Relaxed structures from a DFT study of CH2CCHC adsorbed on Co/Si-terminated CoSi(100) precovered with 13.7 Si per nm²

They can include metastable forms and reference structures, such as a clean host or a free molecule. Learned potentials proposed many of the starting structures, and made any amorphous part.

A slab (C4Co48H3Si64), relaxed in rev-vdW-DF2 with the first 48 atoms held:
119
Lattice="12.4992 0 0 -3.1248 9.3744 0 0 0 27.5" pbc="T T F"
Co 0 2.219 6
Co 6.25 2.219 6
Co 3.125 5.344 6
Co 9.374 5.344 6
Co 0 8.469 6
Co 6.25 8.469 6
Si 0.983 0 6.055
Si 7.232 0 6.055
Si 4.107 3.125 6.055
Si 10.357 3.125 6.055
Si 0.983 6.25 6.055
Si 7.232 6.25 6.055
Si 4.687 0.58 6.874
Si 10.937 0.58 6.874
Co 2.468 1.562 6.929
Co 8.718 1.562 6.929
Si 1.562 3.704 6.874
Si 7.812 3.704 6.874
Co -0.657 4.687 6.929
Co 5.593 4.687 6.929
Si -1.562 6.829 6.874
Si 4.687 6.829 6.874
Co 2.468 7.812 6.929
Co 8.718 7.812 6.929
Co 4.687 2.468 8.21
Co 10.937 2.468 8.21
Co 1.562 5.593 8.21
Co 7.812 5.593 8.21
Co -1.562 8.718 8.21
Co 4.687 8.718 8.21
Si 0.58 1.562 8.264
Si 6.829 1.562 8.264
Si 3.704 4.687 8.264
Si 9.954 4.687 8.264
Si 0.58 7.812 8.264
Si 6.829 7.812 8.264
Co 5.344 0 9.138
Co 11.594 0 9.138
Si 3.125 0.983 9.084
Si 9.374 0.983 9.084
Co 2.219 3.125 9.138
Co 8.469 3.125 9.138
Si 0 4.107 9.084
Si 6.25 4.107 9.084
Co -0.906 6.25 9.138
Co 5.344 6.25 9.138
Si 3.125 7.232 9.084
Si 9.374 7.232 9.084
Co 0.011 2.22 10.411
Co 6.258 2.215 10.411
Co 3.119 5.333 10.429
Co 9.384 5.337 10.421
Co -0.005 8.463 10.43
Co 6.244 8.462 10.434
Si 0.984 0.014 10.507
Si 7.237 0.009 10.513
Si 4.117 3.118 10.477
Si 10.361 3.133 10.49
Si 0.978 6.24 10.483
Si 7.236 6.249 10.469
Si 4.698 0.585 11.266
Si 10.94 0.591 11.272
Si 1.554 3.689 11.297
Si 7.805 3.683 11.299
Co -0.652 4.702 11.349
Co 5.607 4.694 11.325
Si 4.685 6.84 11.303
Si -1.573 6.854 11.294
Co 2.495 7.794 11.302
Co 8.732 7.806 11.311
Co 2.455 1.577 11.365
Co 8.69 1.576 11.386
Co 4.716 2.458 12.625
Co 10.968 2.468 12.604
Co 1.531 5.502 12.648
Co 7.837 5.519 12.615
Si 3.736 4.614 12.67
Si 0.615 7.756 12.729
Si 6.842 7.767 12.746
Co 4.725 8.748 12.732
Co -1.535 8.768 12.718
Si 0.599 1.608 12.833
Si 9.99 4.644 12.765
Si 6.842 1.593 12.865
Co 2.24 9.258 13.416
Co 8.487 9.275 13.438
Si 3.227 0.884 13.453
Si 9.491 0.924 13.469
Si 6.219 4.073 13.526
Co 5.283 6.247 13.538
Co -0.959 6.306 13.497
Si 9.333 7.142 13.461
Si 3.091 7.162 13.456
Si -0.03 4.087 13.589
Co 2.268 3.091 13.714
Co 8.431 3.12 13.742
Si 2.746 5.218 14.842
Si 8.373 5.245 14.914
Si -0.855 7.934 15.133
Si 5.443 7.782 15.24
Si 3.607 9.335 15.215
Si 0.444 0.131 15.25
Si 3.771 2.364 15.362
Si 7.381 9.249 15.514
Si 1.165 9.321 15.52
Si 9.685 2.145 15.648
Si -1.851 5.755 15.615
Si 7.401 2.211 15.736
Si 1.142 2.402 15.745
Si 6.113 5.524 15.7
Si -0.925 3.572 15.774
Si 5.519 3.409 16.518
C 2.613 2.54 16.848
C 3.151 2.938 18.028
C 4.596 3.186 18.179
H 2.532 3.121 18.919
C 5.176 3.351 19.387
H 6.241 3.56 19.501
H 4.591 3.277 20.31

A slab (C4Co48H3Si64), relaxed in rev-vdW-DF2 with the first 48 atoms held:
119
Lattice="12.4992 0 0 -3.1248 9.3744 0 0 0 27.5" pbc="T T F"
Co 0 2.219 6
Co 6.25 2.219 6
Co 3.125 5.344 6
Co 9.374 5.344 6
Co 0 8.469 6
Co 6.25 8.469 6
Si 0.983 0 6.055
Si 7.232 0 6.055
Si 4.107 3.125 6.055
Si 10.357 3.125 6.055
Si 0.983 6.25 6.055
Si 7.232 6.25 6.055
Si 4.687 0.58 6.874
Si 10.937 0.58 6.874
Co 2.468 1.562 6.929
Co 8.718 1.562 6.929
Si 1.562 3.704 6.874
Si 7.812 3.704 6.874
Co -0.657 4.687 6.929
Co 5.593 4.687 6.929
Si -1.562 6.829 6.874
Si 4.687 6.829 6.874
Co 2.468 7.812 6.929
Co 8.718 7.812 6.929
Co 4.687 2.468 8.21
Co 10.937 2.468 8.21
Co 1.562 5.593 8.21
Co 7.812 5.593 8.21
Co -1.562 8.718 8.21
Co 4.687 8.718 8.21
Si 0.58 1.562 8.264
Si 6.829 1.562 8.264
Si 3.704 4.687 8.264
Si 9.954 4.687 8.264
Si 0.58 7.812 8.264
Si 6.829 7.812 8.264
Co 5.344 0 9.138
Co 11.594 0 9.138
Si 3.125 0.983 9.084
Si 9.374 0.983 9.084
Co 2.219 3.125 9.138
Co 8.469 3.125 9.138
Si 0 4.107 9.084
Si 6.25 4.107 9.084
Co -0.906 6.25 9.138
Co 5.344 6.25 9.138
Si 3.125 7.232 9.084
Si 9.374 7.232 9.084
Co 0.006 2.224 10.412
Co 6.268 2.212 10.411
Co 3.127 5.335 10.435
Co 9.375 5.327 10.428
Co -0.002 8.471 10.424
Co 6.241 8.457 10.43
Si 0.984 0.017 10.49
Si 7.237 0.01 10.514
Si 4.122 3.12 10.479
Si 10.363 3.122 10.48
Si 7.233 6.234 10.478
Si 0.982 6.256 10.48
Si 4.691 0.586 11.27
Si 10.94 0.578 11.277
Si 1.553 3.697 11.293
Si 7.807 3.665 11.301
Co -0.647 4.715 11.331
Si -1.572 6.849 11.294
Si 4.679 6.841 11.299
Co 2.481 7.808 11.313
Co 8.732 7.788 11.309
Co 2.448 1.588 11.359
Co 8.71 1.563 11.396
Co 5.613 4.688 11.355
Co 4.719 2.445 12.61
Co 10.978 2.48 12.608
Co 1.531 5.519 12.633
Si 3.734 4.606 12.678
Si 9.991 4.618 12.712
Co 7.825 5.474 12.65
Si 6.85 7.746 12.716
Co 4.728 8.733 12.728
Co -1.558 8.766 12.656
Si 0.586 1.595 12.814
Si 0.587 7.778 12.764
Si 6.863 1.569 12.876
Co 8.489 9.237 13.433
Co 2.208 9.285 13.449
Si 3.205 0.906 13.453
Si 9.522 0.927 13.519
Co -0.939 6.271 13.518
Co 5.286 6.269 13.54
Si 9.361 7.112 13.485
Si 3.077 7.196 13.462
Si 6.204 4.04 13.582
Si -0.021 4.085 13.556
Co 2.215 3.107 13.693
Co 8.497 3.065 13.738
Si 2.798 5.255 14.826
Si 8.369 5.201 14.918
Si 5.412 7.897 15.123
Si -2.482 9.323 15.082
Si 3.519 9.345 15.294
Si 10.736 5.262 15.352
Si -0.724 7.708 15.449
Si 7.426 9.174 15.525
Si 1.11 9.315 15.547
Si 3.397 2.248 15.629
Si 1.073 2.26 15.592
Si 7.411 2.191 15.658
Si 9.696 2.013 15.825
Si 6.117 5.67 15.762
Si 5.428 3.465 15.879
Si -0.914 3.344 16.372
C -0.981 6.353 16.683
C -0.461 5.745 17.781
C -0.561 4.29 18.002
H 0.122 6.308 18.527
C -0.243 3.712 19.179
H -0.266 2.631 19.324
H 0.055 4.315 20.044

A slab (C4Co48H3Si64), relaxed in rev-vdW-DF2 with the first 48 atoms held:
119
Lattice="12.4992 0 0 -3.1248 9.3744 0 0 0 27.5" pbc="T T F"
Co 0 2.219 6
Co 6.25 2.219 6
Co 3.125 5.344 6
Co 9.374 5.344 6
Co 0 8.469 6
Co 6.25 8.469 6
Si 0.983 0 6.055
Si 7.232 0 6.055
Si 4.107 3.125 6.055
Si 10.357 3.125 6.055
Si 0.983 6.25 6.055
Si 7.232 6.25 6.055
Si 4.687 0.58 6.874
Si 10.937 0.58 6.874
Co 2.468 1.562 6.929
Co 8.718 1.562 6.929
Si 1.562 3.704 6.874
Si 7.812 3.704 6.874
Co -0.657 4.687 6.929
Co 5.593 4.687 6.929
Si -1.562 6.829 6.874
Si 4.687 6.829 6.874
Co 2.468 7.812 6.929
Co 8.718 7.812 6.929
Co 4.687 2.468 8.21
Co 10.937 2.468 8.21
Co 1.562 5.593 8.21
Co 7.812 5.593 8.21
Co -1.562 8.718 8.21
Co 4.687 8.718 8.21
Si 0.58 1.562 8.264
Si 6.829 1.562 8.264
Si 3.704 4.687 8.264
Si 9.954 4.687 8.264
Si 0.58 7.812 8.264
Si 6.829 7.812 8.264
Co 5.344 0 9.138
Co 11.594 0 9.138
Si 3.125 0.983 9.084
Si 9.374 0.983 9.084
Co 2.219 3.125 9.138
Co 8.469 3.125 9.138
Si 0 4.107 9.084
Si 6.25 4.107 9.084
Co -0.906 6.25 9.138
Co 5.344 6.25 9.138
Si 3.125 7.232 9.084
Si 9.374 7.232 9.084
Co 0.009 2.212 10.409
Co 6.273 2.218 10.407
Co 3.127 5.338 10.438
Co 9.374 5.333 10.433
Co -0.007 8.466 10.432
Co 6.236 8.455 10.426
Si 0.986 0.002 10.503
Si 7.236 0.015 10.512
Si 4.123 3.126 10.471
Si 10.363 3.133 10.477
Si 7.232 6.233 10.482
Si 0.984 6.253 10.481
Si 4.691 0.586 11.271
Si 10.927 0.587 11.258
Si 1.554 3.692 11.294
Si 7.808 3.676 11.306
Co -0.648 4.71 11.316
Si 4.679 6.845 11.301
Si -1.571 6.85 11.298
Co 2.483 7.818 11.319
Co 8.735 7.789 11.304
Co 2.45 1.575 11.372
Co 8.703 1.577 11.388
Co 5.615 4.694 11.352
Co 4.734 2.451 12.576
Co 10.979 2.494 12.593
Co 1.534 5.514 12.635
Si 3.744 4.607 12.682
Co 7.816 5.472 12.669
Si 6.832 7.749 12.708
Si 0.601 7.772 12.743
Co 4.708 8.742 12.728
Co -1.538 8.755 12.737
Si 0.576 1.569 12.768
Si 10.008 4.63 12.76
Si 6.862 1.582 12.889
Co 8.438 9.254 13.397
Si 3.222 0.949 13.487
Si 9.501 0.943 13.483
Si -0.031 4.104 13.549
Co -0.934 6.255 13.502
Si 9.332 7.132 13.457
Si 3.069 7.202 13.471
Co 2.192 9.302 13.479
Si 6.199 4.03 13.6
Co 5.285 6.283 13.553
Co 2.257 3.08 13.705
Co 8.523 3.083 13.764
Si 2.79 5.245 14.826
Si 8.429 5.238 14.932
Si 5.404 7.915 15.14
Si 0.42 0.016 15.168
Si -0.862 7.848 15.203
Si 3.5 9.348 15.315
Si 0.838 2.352 15.379
Si 7.364 9.292 15.527
Si -1.76 5.645 15.586
Si 1.075 9.369 15.599
Si 7.422 2.18 15.706
Si 9.702 2.191 15.748
Si 3.444 2.371 15.747
Si 6.185 5.71 15.749
Si 5.511 3.505 15.927
Si -0.949 3.542 16.373
C 1.967 2.664 16.837
C 1.422 3.2 17.959
C -0.016 3.514 18.054
H 2.031 3.461 18.837
C -0.592 3.883 19.219
H 10.85 4.146 19.291
H -0.012 3.934 20.147

A slab (C4Co48H3Si64), relaxed in rev-vdW-DF2 with the first 48 atoms held:
119
Lattice="12.4992 0 0 -3.1248 9.3744 0 0 0 27.5" pbc="T T F"
Co 0 2.219 6
Co 6.25 2.219 6
Co 3.125 5.344 6
Co 9.374 5.344 6
Co 0 8.469 6
Co 6.25 8.469 6
Si 0.983 0 6.055
Si 7.232 0 6.055
Si 4.107 3.125 6.055
Si 10.357 3.125 6.055
Si 0.983 6.25 6.055
Si 7.232 6.25 6.055
Si 4.687 0.58 6.874
Si 10.937 0.58 6.874
Co 2.468 1.562 6.929
Co 8.718 1.562 6.929
Si 1.562 3.704 6.874
Si 7.812 3.704 6.874
Co -0.657 4.687 6.929
Co 5.593 4.687 6.929
Si -1.562 6.829 6.874
Si 4.687 6.829 6.874
Co 2.468 7.812 6.929
Co 8.718 7.812 6.929
Co 4.687 2.468 8.21
Co 10.937 2.468 8.21
Co 1.562 5.593 8.21
Co 7.812 5.593 8.21
Co -1.562 8.718 8.21
Co 4.687 8.718 8.21
Si 0.58 1.562 8.264
Si 6.829 1.562 8.264
Si 3.704 4.687 8.264
Si 9.954 4.687 8.264
Si 0.58 7.812 8.264
Si 6.829 7.812 8.264
Co 5.344 0 9.138
Co 11.594 0 9.138
Si 3.125 0.983 9.084
Si 9.374 0.983 9.084
Co 2.219 3.125 9.138
Co 8.469 3.125 9.138
Si 0 4.107 9.084
Si 6.25 4.107 9.084
Co -0.906 6.25 9.138
Co 5.344 6.25 9.138
Si 3.125 7.232 9.084
Si 9.374 7.232 9.084
Co 0.014 2.228 10.409
Co 6.265 2.219 10.406
Co 3.121 5.331 10.441
Co 9.37 5.335 10.44
Co 0.004 8.451 10.42
Co 6.25 8.458 10.438
Si 0.99 0.019 10.48
Si 7.24 0.008 10.503
Si 4.118 3.127 10.469
Si 10.364 3.139 10.48
Si 0.982 6.234 10.486
Si 7.231 6.245 10.488
Si 4.69 0.58 11.256
Si 10.959 0.579 11.276
Si 1.557 3.683 11.305
Si 7.803 3.687 11.296
Si -1.578 6.848 11.299
Si 4.688 6.843 11.296
Co 2.505 7.803 11.306
Co 8.729 7.813 11.323
Co 2.447 1.573 11.352
Co 8.69 1.581 11.36
Co -0.659 4.718 11.384
Co 5.612 4.696 11.357
Co 4.711 2.451 12.575
Co 10.962 2.451 12.576
Co -1.521 8.748 12.639
Si 3.725 4.601 12.688
Si 9.98 4.638 12.742
Co 1.51 5.485 12.668
Co 7.8 5.482 12.684
Si 0.61 7.735 12.697
Co 4.735 8.737 12.736
Si 0.588 1.583 12.846
Si 6.845 1.586 12.843
Si 6.858 7.752 12.756
Si 3.232 0.908 13.444
Si 9.473 0.925 13.405
Co 2.222 9.287 13.417
Co 5.266 6.269 13.545
Si 3.066 7.178 13.457
Si 9.328 7.155 13.474
Co 8.48 9.265 13.53
Si -0.033 4.034 13.617
Si 6.167 4.018 13.598
Co -0.992 6.308 13.591
Co 2.256 3.062 13.697
Co 8.487 3.077 13.724
Si 2.714 5.229 14.836
Si 8.346 5.157 14.921
Si -0.746 8.118 14.934
Si 6.665 0.005 15.229
Si 5.336 7.869 15.166
Si 0.518 0.1 15.371
Si 7.277 9.184 15.542
Si 9.728 2.14 15.639
Si 3.466 2.279 15.615
Si 1.168 9.367 15.583
Si 7.422 2.22 15.689
Si 1.164 2.384 15.725
Si 6.121 5.673 15.735
Si 10.547 5.786 15.682
Si -0.892 3.63 15.818
Si 5.458 3.489 15.959
C 8.734 8.69 16.618
C -2.236 6.81 17.297
C 8.966 7.535 17.289
H 8.124 6.978 17.732
H -0.461 6.176 18.292
C -1.381 6.765 18.332
H -1.572 7.324 19.253

A slab (C4Co48H3Si64), relaxed in rev-vdW-DF2 with the first 48 atoms held:
119
Lattice="12.4992 0 0 -3.1248 9.3744 0 0 0 27.5" pbc="T T F"
Co 0 2.219 6
Co 6.25 2.219 6
Co 3.125 5.344 6
Co 9.374 5.344 6
Co 0 8.469 6
Co 6.25 8.469 6
Si 0.983 0 6.055
Si 7.232 0 6.055
Si 4.107 3.125 6.055
Si 10.357 3.125 6.055
Si 0.983 6.25 6.055
Si 7.232 6.25 6.055
Si 4.687 0.58 6.874
Si 10.937 0.58 6.874
Co 2.468 1.562 6.929
Co 8.718 1.562 6.929
Si 1.562 3.704 6.874
Si 7.812 3.704 6.874
Co -0.657 4.687 6.929
Co 5.593 4.687 6.929
Si -1.562 6.829 6.874
Si 4.687 6.829 6.874
Co 2.468 7.812 6.929
Co 8.718 7.812 6.929
Co 4.687 2.468 8.21
Co 10.937 2.468 8.21
Co 1.562 5.593 8.21
Co 7.812 5.593 8.21
Co -1.562 8.718 8.21
Co 4.687 8.718 8.21
Si 0.58 1.562 8.264
Si 6.829 1.562 8.264
Si 3.704 4.687 8.264
Si 9.954 4.687 8.264
Si 0.58 7.812 8.264
Si 6.829 7.812 8.264
Co 5.344 0 9.138
Co 11.594 0 9.138
Si 3.125 0.983 9.084
Si 9.374 0.983 9.084
Co 2.219 3.125 9.138
Co 8.469 3.125 9.138
Si 0 4.107 9.084
Si 6.25 4.107 9.084
Co -0.906 6.25 9.138
Co 5.344 6.25 9.138
Si 3.125 7.232 9.084
Si 9.374 7.232 9.084
Co 0.018 2.228 10.412
Co 6.27 2.223 10.407
Co 9.369 5.339 10.442
Co 0 8.446 10.438
Co 6.259 8.453 10.421
Si 0.994 0.005 10.495
Si 7.241 0.019 10.479
Si 4.117 3.138 10.473
Si 10.361 3.142 10.465
Co 3.116 5.332 10.457
Si 0.98 6.239 10.488
Si 7.234 6.241 10.477
Si 4.705 0.561 11.267
Si 10.94 0.576 11.259
Si 1.582 3.703 11.302
Si 7.81 3.689 11.305
Si -1.563 6.842 11.319
Si 4.681 6.856 11.278
Co 2.486 7.79 11.316
Co 8.761 7.799 11.321
Co 2.452 1.562 11.37
Co 8.696 1.578 11.352
Co -0.647 4.721 11.37
Co 5.602 4.718 11.362
Co 4.717 2.437 12.552
Co 10.93 2.448 12.551
Si 9.951 4.664 12.734
Co 7.769 5.516 12.694
Si 6.879 7.77 12.684
Co -1.512 8.712 12.719
Co 4.747 8.754 12.659
Si 0.586 1.57 12.792
Si 6.857 1.579 12.849
Si 3.755 4.653 12.771
Co 1.548 5.52 12.76
Si 0.601 7.716 12.761
Si 3.259 0.881 13.444
Co 8.491 9.294 13.445
Si 9.47 0.948 13.468
Si -0.05 3.936 13.46
Si 6.181 3.974 13.534
Si 9.308 7.142 13.509
Si 3.131 7.152 13.454
Co 2.238 9.242 13.46
Co 2.293 3.054 13.617
Co 5.282 6.334 13.571
Co 8.492 3.151 13.709
Co -1.023 6.219 13.661
Si 2.05 5.004 14.917
Si 5.485 8.192 14.906
Si 8.029 5.295 14.99
Si -0.942 8.121 15.074
Si 6.691 0.097 15.263
Si 0.401 0.337 15.252
Si 9.915 2.555 15.478
Si 10.525 0.171 15.589
Si 3.542 2.155 15.599
Si -0.899 4.421 15.647
Si 1.152 9.256 15.576
Si 7.577 2.253 15.747
Si 1.305 2.538 15.695
Si 5.561 5.643 15.743
Si 5.533 3.359 15.79
Si 10.166 6.268 15.827
C 0.85 4.303 16.325
C 2.882 5.483 16.562
C 4.16 6.092 17.062
H 4.065 7.188 17.145
C 1.851 4.907 17.263
H 4.428 5.694 18.055
H 1.808 4.811 18.358

A slab (Co48Si64), relaxed in rev-vdW-DF2 with the first 48 atoms held:
112
Lattice="12.4992 0 0 -3.1248 9.3744 0 0 0 27.5" pbc="T T F"
Co 0 2.219 6
Co 6.25 2.219 6
Co 3.125 5.344 6
Co 9.374 5.344 6
Co 0 8.469 6
Co 6.25 8.469 6
Si 0.983 0 6.055
Si 7.232 0 6.055
Si 4.107 3.125 6.055
Si 10.357 3.125 6.055
Si 0.983 6.25 6.055
Si 7.232 6.25 6.055
Si 4.687 0.58 6.874
Si 10.937 0.58 6.874
Co 2.468 1.562 6.929
Co 8.718 1.562 6.929
Si 1.562 3.704 6.874
Si 7.812 3.704 6.874
Co -0.657 4.687 6.929
Co 5.593 4.687 6.929
Si -1.562 6.829 6.874
Si 4.687 6.829 6.874
Co 2.468 7.812 6.929
Co 8.718 7.812 6.929
Co 4.687 2.468 8.21
Co 10.937 2.468 8.21
Co 1.562 5.593 8.21
Co 7.812 5.593 8.21
Co -1.562 8.718 8.21
Co 4.687 8.718 8.21
Si 0.58 1.562 8.264
Si 6.829 1.562 8.264
Si 3.704 4.687 8.264
Si 9.954 4.687 8.264
Si 0.58 7.812 8.264
Si 6.829 7.812 8.264
Co 5.344 0 9.138
Co 11.594 0 9.138
Si 3.125 0.983 9.084
Si 9.374 0.983 9.084
Co 2.219 3.125 9.138
Co 8.469 3.125 9.138
Si 0 4.107 9.084
Si 6.25 4.107 9.084
Co -0.906 6.25 9.138
Co 5.344 6.25 9.138
Si 3.125 7.232 9.084
Si 9.374 7.232 9.084
Co 0.014 2.222 10.409
Co 6.265 2.216 10.41
Co 3.123 5.334 10.432
Co 9.376 5.335 10.429
Co -0.007 8.461 10.428
Co 6.244 8.46 10.43
Si 0.983 0.015 10.51
Si 7.238 0.009 10.509
Si 4.118 3.12 10.468
Si 10.362 3.132 10.487
Si 0.979 6.243 10.485
Si 7.233 6.243 10.477
Si 4.695 0.58 11.267
Si 10.941 0.587 11.27
Si 1.558 3.689 11.3
Si 7.808 3.682 11.306
Co -0.652 4.702 11.347
Co 5.616 4.691 11.325
Si 4.682 6.84 11.299
Si -1.574 6.854 11.293
Co 2.489 7.803 11.306
Co 8.73 7.798 11.312
Co 2.451 1.576 11.364
Co 8.699 1.573 11.381
Co 4.719 2.462 12.587
Co 10.973 2.463 12.601
Co 1.534 5.512 12.647
Si 3.748 4.619 12.667
Co 7.805 5.504 12.653
Si 0.61 7.769 12.735
Si 6.835 7.762 12.743
Co 4.718 8.739 12.721
Co -1.534 8.768 12.72
Si 9.992 4.643 12.761
Si 0.609 1.607 12.876
Si 6.846 1.586 12.852
Co 2.224 9.278 13.446
Co 8.475 9.262 13.427
Si 3.237 0.92 13.461
Si 9.486 0.926 13.471
Co 5.281 6.246 13.535
Co -0.955 6.296 13.494
Si 9.338 7.132 13.459
Si 3.085 7.186 13.46
Si 6.183 4.026 13.573
Si -0.008 4.079 13.574
Co 2.292 3.106 13.683
Co 8.452 3.122 13.714
Si 2.785 5.237 14.828
Si 8.377 5.224 14.936
Si -0.845 7.904 15.141
Si 0.47 0.106 15.2
Si 5.437 7.793 15.238
Si 3.574 9.353 15.254
Si 7.376 9.264 15.509
Si 3.584 2.349 15.573
Si -1.832 5.733 15.616
Si 1.123 9.344 15.555
Si 9.645 2.156 15.654
Si 1.224 2.339 15.697
Si 7.32 2.278 15.658
Si -0.884 3.535 15.742
Si 6.081 5.516 15.684
Si 5.457 3.439 16.652
